Relaxed structures from a DFT study of gaseous InCl3(NHMe2); name: trichloro(dimethylamine)indium

They can include metastable forms and fragments. An ion may have rearranged or come apart. Learned potentials proposed many of the starting structures.

The neutral form of InCl3(NHMe2) (2 C, 3 Cl, 7 H, 1 In and 1 N atoms, singlet), relaxed in ωB97X-D3(BJ):
14
pbc="F F F"
In -1.896 -0.268 -0.152
Cl -1.544 -0.843 -2.376
Cl -2.382 -1.981 1.34
Cl -2.843 1.809 0.277
C 0.768 1.283 -0.342
N 0.233 0.146 0.435
C 1.049 -1.078 0.292
H 0.139 2.166 -0.171
H 1.809 1.504 -0.055
H 0.733 1.024 -1.41
H 0.2 0.405 1.418
H 0.618 -1.875 0.913
H 2.094 -0.895 0.59
H 1.022 -1.396 -0.76

The cation of InCl3(NHMe2) (2 C, 3 Cl, 7 H, 1 In and 1 N atoms, charge +1, doublet), relaxed in ωB97X-D3(BJ):
14
pbc="F F F"
In -3.277 -0.063 -0.122
Cl -1.697 -0.206 -1.791
Cl -2.051 0.159 1.841
Cl -5.518 -0.114 -0.266
C 1.355 1.28 -0.172
N 0.841 0.052 0.356
C 1.417 -1.238 0.123
H 1.074 2.114 0.487
H 2.442 1.215 -0.313
H 0.874 1.448 -1.158
H -0.067 0.085 0.846
H 0.807 -1.744 -0.653
H 1.344 -1.84 1.043
H 2.455 -1.147 -0.22

The anion of InCl3(NHMe2) (2 C, 3 Cl, 7 H, 1 In and 1 N atoms, charge -1, doublet), relaxed in ωB97X-D3(BJ):
14
pbc="F F F"
In -2.152 -0.285 -0.307
Cl -1.084 -0.903 -2.54
Cl -2.108 -2.046 1.465
Cl -2.412 1.979 0.853
C 0.691 1.247 -0.426
N 0.113 0.13 0.328
C 0.976 -1.053 0.316
H 0.029 2.119 -0.336
H 1.7 1.51 -0.056
H 0.757 0.954 -1.483
H -0.071 0.426 1.282
H 0.522 -1.838 0.934
H 1.993 -0.82 0.689
H 1.046 -1.42 -0.718

The neutral form of InCl2(NHMe2) (2 C, 2 Cl, 7 H, 1 In and 1 N atoms, doublet), relaxed in ωB97X-D3(BJ):
13
pbc="F F F"
In -2.035 -0.451 -0.749
Cl -2.059 1.233 -2.425
Cl -0.926 -2.462 -1.367
C 0.187 -0.402 1.499
N -0.165 0.417 0.326
C 0.949 0.529 -0.636
H -0.652 -0.41 2.21
H 1.088 -0.018 2.005
H 0.373 -1.432 1.163
H -0.426 1.351 0.629
H 0.64 1.171 -1.472
H 1.849 0.945 -0.154
H 1.175 -0.472 -1.028

The cation of InCl2(NHMe2) (2 C, 2 Cl, 7 H, 1 In and 1 N atoms, charge +1, singlet), relaxed in ωB97X-D3(BJ):
13
pbc="F F F"
In -1.511 -0.96 -0.933
Cl -3.392 0.124 -1.501
Cl -0.506 -2.97 -0.901
C 0.01 0.16 1.435
N -0.103 0.451 -0.023
C 1.221 0.398 -0.706
H -0.974 0.274 1.913
H 0.721 0.854 1.907
H 0.371 -0.869 1.568
H -0.485 1.389 -0.133
H 1.106 0.684 -1.762
H 1.925 1.089 -0.22
H 1.616 -0.625 -0.643

The anion of InCl2(NHMe2) (2 C, 2 Cl, 7 H, 1 In and 1 N atoms, charge -1, singlet), relaxed in ωB97X-D3(BJ):
13
pbc="F F F"
In -1.814 -1.876 -0.102
Cl -2.218 -0.831 2.251
Cl -2.941 0.065 -1.428
C 1.031 -0.063 1.063
N 0.04 0.083 0.011
C 0.581 0.498 -1.271
H 0.518 -0.328 1.998
H 1.632 0.858 1.224
H 1.726 -0.879 0.8
H -0.719 0.69 0.303
H -0.249 0.628 -1.98
H 1.163 1.443 -1.212
H 1.252 -0.289 -1.657
